Relaxed structures: In0.4375Ga0.5625As/AlAs on In0.375Ga0.625As(001)

Each layer is strained to the substrate's lattice, and an alloy is one quasirandom cell.

A superlattice of the two layers (Al24As48Ga14In10), relaxed in r2SCAN:
96
Lattice="8.2222 0 0 0 8.2222 0 0 0 34.1471" pbc="T T T"
Ga 4.125 4.128 0.763
In 8.198 4.127 0.787
Ga 4.126 8.207 0.804
In 8.2 8.208 0.793
As 2.162 4.195 2.212
As 2.144 8.142 2.25
As 6.071 0.007 2.322
As 6.05 4.11 2.286
In 2.102 2.075 3.731
Ga 6.105 2.076 3.7
Ga 2.109 6.151 3.675
Ga 6.114 6.153 3.678
As 8.22 6.085 4.995
As 8.103 2.151 5.119
As 4.115 6.166 5.129
As 4.222 2.053 5.256
Ga 8.177 4.158 6.534
Ga 4.141 4.148 6.558
Ga 4.153 8.182 6.567
In 8.185 8.19 6.562
As 2.057 4.115 7.87
As 2.167 0.003 7.967
As 6.148 4.22 7.991
As 6.058 8.121 8.088
In 2.129 2.086 9.525
In 6.109 2.084 9.531
In 2.118 6.142 9.521
Ga 6.109 6.145 9.523
As 8.118 6.161 10.891
As 0.009 2.058 11.014
As 4.222 6.141 11.112
As 4.12 2.072 11.238
In 8.184 4.151 12.537
In 8.186 8.178 12.527
Ga 4.155 4.146 12.586
Ga 4.156 8.179 12.551
As 2.142 4.227 13.977
As 2.149 8.101 13.961
As 6.085 4.113 14.104
As 6.08 8.217 14.088
In 2.086 2.049 15.42
Ga 6.125 2.051 15.479
Ga 2.097 6.168 15.461
Ga 6.133 6.168 15.48
As 0.006 6.169 16.829
As 8.137 2.05 16.897
As 4.111 6.167 16.906
As 4.187 2.052 16.974
Al 8.208 4.124 18.241
Al 8.208 8.207 18.247
Al 4.125 4.124 18.295
Al 4.125 8.206 18.297
As 2.043 4.11 19.632
As 2.043 8.22 19.635
As 6.18 4.128 19.664
As 6.179 8.203 19.667
Al 2.049 2.055 21.019
Al 6.174 2.055 21.025
Al 2.049 6.164 21.022
Al 6.174 6.164 21.056
As 0.002 2.054 22.409
As 4.11 2.055 22.4
As 0.008 6.165 22.421
As 4.103 6.165 22.411
Al 0.003 0.001 23.792
Al 4.108 0.001 23.79
Al 0.003 4.108 23.792
Al 4.108 4.108 23.79
As 2.053 0.001 25.173
As 6.169 -0.001 25.168
As 2.053 4.109 25.172
As 6.169 4.11 25.168
Al 6.172 2.055 26.549
Al 2.05 2.055 26.55
Al 2.05 6.165 26.551
Al 6.172 6.165 26.551
As 0.002 2.057 27.943
As 4.11 2.056 27.912
As 0.001 6.165 27.947
As 4.111 6.165 27.917
Al 0.002 0.003 29.33
Al 4.109 0.003 29.287
Al 0.002 4.108 29.335
Al 4.11 4.108 29.29
As 2.08 0.002 30.692
As 6.143 0.009 30.68
As 2.082 4.109 30.699
As 6.142 4.103 30.688
Al 6.133 6.171 32.044
Al 2.092 2.052 32.083
Al 6.13 2.052 32.079
Al 2.094 6.17 32.074
As 8.21 6.169 33.329
As 8.221 2.054 33.362
As 4.112 2.047 33.535
As 4.132 6.177 33.502
